Relaxed surfaces of YRhCd2 (Cmcm)

Miller indices refer to the conventional cell with roughly a = 4.1 Å, b = 9.8 Å, c = 8.5 Å. A slab's termination, or an adsorbate's site, needn't be the most stable one. Unless it was free, the lattice is the bulk crystal's, which may come from another functional.

A (010) slab (8 Cd, 4 Rh and 4 Y atoms), relaxed in RPBE:
16
Lattice="4.129 0 0 0 8.7858 0 0 0 23.8694" pbc="T T F"
Y 0 6.589 7.787
Cd 2.065 0.495 8.295
Cd 2.065 3.898 8.295
Rh 0 2.196 9.266
Rh 2.065 6.589 9.528
Cd 0 4.816 10.512
Cd 0 8.363 10.512
Y 2.065 2.196 11.208
Y 2.065 6.589 12.661
Cd 0 0.423 13.357
Cd 0 3.97 13.357
Rh 2.065 2.196 14.341
Rh 0 6.589 14.604
Cd 2.065 4.888 15.575
Cd 2.065 8.291 15.575
Y 0 2.196 16.083

A (010) slab with N added as an adsorbate (16 Cd, 1 N, 8 Rh and 8 Y atoms), relaxed in RPBE with the first 18 atoms held:
33
Lattice="8.258 0 0 0 8.7858 0 0 0 23.8694" pbc="T T F"
Y 0 6.589 6.537
Y 4.129 6.589 6.537
Cd 2.065 0.495 7.045
Cd 6.194 0.495 7.045
Cd 2.065 3.898 7.045
Cd 6.194 3.898 7.045
Rh 0 2.196 8.016
Rh 4.129 2.196 8.016
Rh 2.065 6.589 8.278
Rh 6.194 6.589 8.278
Cd 0 4.816 9.262
Cd 4.129 4.816 9.262
Cd 0 8.363 9.262
Cd 4.129 8.363 9.262
Y 2.065 2.196 9.958
Y 6.194 2.196 9.958
Y 2.065 6.589 11.411
Y 6.194 6.589 11.411
Cd 0.036 0.442 12.15
Cd 4.093 0.442 12.15
Cd 4.149 3.943 12.122
Cd 8.238 3.943 12.122
Rh 2.065 2.288 12.985
Rh 6.194 2.151 13.07
Rh 4.151 6.575 13.328
Rh 8.236 6.575 13.328
Cd 2.065 4.95 14.327
Cd 6.194 4.851 14.304
Cd 6.194 8.32 14.307
Cd 2.065 8.15 14.417
Y 0.112 2.23 14.994
Y 4.017 2.23 14.994
N 2.065 1.419 15.279

A (010) slab with N added as an adsorbate (16 Cd, 1 N, 8 Rh and 8 Y atoms), relaxed in RPBE with the first 18 atoms held:
33
Lattice="8.258 0 0 0 8.7858 0 0 0 23.8694" pbc="T T F"
Y 0 6.589 6.537
Y 4.129 6.589 6.537
Cd 2.065 0.495 7.045
Cd 6.194 0.495 7.045
Cd 2.065 3.898 7.045
Cd 6.194 3.898 7.045
Rh 0 2.196 8.016
Rh 4.129 2.196 8.016
Rh 2.065 6.589 8.278
Rh 6.194 6.589 8.278
Cd 0 4.816 9.262
Cd 4.129 4.816 9.262
Cd 0 8.363 9.262
Cd 4.129 8.363 9.262
Y 2.065 2.196 9.958
Y 6.194 2.196 9.958
Y 2.065 6.589 11.411
Y 6.194 6.589 11.411
Cd 0.037 0.437 12.14
Cd 4.092 0.437 12.14
Cd 0.037 3.956 12.14
Cd 4.092 3.956 12.14
Rh 6.194 2.196 12.737
Rh 2.065 2.196 13.047
Rh 0.034 6.589 13.348
Rh 4.095 6.589 13.348
Cd 2.065 4.823 14.323
Cd 6.194 4.916 14.276
Cd 6.194 8.263 14.276
Cd 2.065 8.355 14.323
Y 4.416 2.196 15.037
Y 7.971 2.196 15.037
N 6.194 2.196 16.058

A (010) slab (12 Cd, 6 Rh and 6 Y atoms), relaxed in r2SCAN:
24
Lattice="4.0901 0 0 0 8.5273 0 0 0 28.5595" pbc="T T F"
Y 0 6.395 7.727
Cd 2.045 0.498 8.314
Cd 2.045 3.766 8.314
Rh 0 2.132 9.225
Rh 2.045 6.395 9.451
Cd 0 4.697 10.459
Cd 0 8.094 10.459
Y 2.045 2.132 11.183
Y 2.045 6.395 12.526
Cd 0 0.403 13.253
Cd 0 3.861 13.253
Rh 2.045 2.132 14.033
Rh 0 6.395 14.527
Cd 2.045 4.667 15.307
Cd 2.045 8.124 15.307
Y 0 2.132 16.033
Y 0 6.395 17.377
Cd 2.045 0.433 18.1
Cd 2.045 3.831 18.1
Rh 0 2.132 19.108
Rh 2.045 6.395 19.335
Cd 0 4.761 20.245
Cd 0 8.03 20.245
Y 2.045 2.132 20.832

A (001) slab (8 Cd, 4 Rh and 4 Y atoms), relaxed in r2SCAN:
16
Lattice="4.0901 0 0 2.045 4.8428 0 0 0 31.523" pbc="T T F"
Cd 4.09 3.392 7.684
Rh 2.045 2.622 9.267
Y 4.09 0.64 9.425
Cd 4.09 3.423 11.083
Cd 2.045 1.397 11.873
Rh 4.09 2.173 13.63
Y 2.045 4.182 13.603
Cd 2.045 1.397 15.353
Cd 4.09 3.446 16.17
Y 4.09 0.66 17.92
Rh 2.045 2.67 17.893
Cd 4.09 3.446 19.65
Cd 2.045 1.42 20.44
Y 2.045 4.202 22.098
Rh 4.09 2.221 22.256
Cd 2.045 1.451 23.839

A (112) slab (16 Cd, 8 Rh and 8 Y atoms), relaxed in r2SCAN:
32
Lattice="5.2569 0 0 -2.0746 11.3799 0 0 0 25.1347" pbc="T T F"
Cd 3.008 1.961 7.684
Rh -0.374 10.914 7.918
Cd -0.513 8.234 8.122
Y -0.613 4.867 8.374
Cd 2.032 6.867 8.413
Y 2.122 10.331 8.583
Cd 0.423 1.843 8.909
Rh 1.994 4.18 8.955
Rh 3.154 8.5 10.407
Cd -0.519 10.831 10.576
Y 3.052 2.457 10.984
Cd 3.14 5.782 11.065
Cd 0.49 4.487 11.34
Y 0.579 7.78 11.346
Rh 0.406 1.734 11.713
Cd 2.08 10.745 11.885
Cd 3.177 8.424 13.25
Rh 1.669 6.055 13.422
Y 1.496 0.009 13.788
Cd 1.584 3.302 13.794
Cd 4.191 2.007 14.07
Y 4.28 5.332 14.151
Cd 0.519 8.338 14.559
Rh 2.103 10.669 14.728
Rh 0.081 3.609 16.18
Cd 1.652 5.946 16.226
Y 3.135 8.838 16.551
Cd 0.043 0.922 16.721
Y 2.688 2.922 16.761
Cd 0.513 10.935 17.013
Rh 0.374 8.255 17.217
Cd -0.933 5.829 17.451

A (130) slab (20 Cd, 10 Rh and 10 Y atoms), relaxed in r2SCAN:
40
Lattice="7.8162 0 0 0 8.5273 0 0 0 27.0486" pbc="T T F"
Rh 1.47 6.395 7.934
Y 4.058 6.395 8.121
Cd 7.092 4.676 8.252
Cd 7.092 8.115 8.252
Cd 2.074 0.561 8.446
Cd 2.074 3.702 8.446
Y 5.039 2.132 9.046
Rh 7.766 2.132 9.271
Rh 5.85 6.395 10.078
Y 0.995 6.395 10.515
Cd 3.837 4.634 10.823
Cd 3.837 8.157 10.823
Cd 6.75 0.38 11.181
Cd 6.75 3.884 11.181
Y 1.748 2.132 11.484
Rh 4.645 2.132 11.726
Rh 2.788 6.395 12.703
Y 5.593 6.395 13.005
Cd 0.659 4.698 13.37
Cd 0.659 8.093 13.37
Cd 3.527 0.434 13.678
Cd 3.527 3.83 13.678
Y 6.409 2.132 14.044
Rh 1.398 2.132 14.345
Rh 7.357 6.395 15.323
Y 2.438 6.395 15.564
Cd 5.252 4.643 15.867
Cd 5.252 8.148 15.867
Cd 0.349 0.37 16.225
Cd 0.349 3.893 16.225
Y 3.191 2.132 16.534
Rh 6.152 2.132 16.97
Rh 4.236 6.395 17.777
Y 6.963 6.395 18.003
Cd 2.112 4.825 18.603
Cd 2.112 7.966 18.603
Cd 4.91 0.412 18.797
Cd 4.91 3.851 18.797
Y 0.128 2.132 18.928
Rh 2.716 2.132 19.115
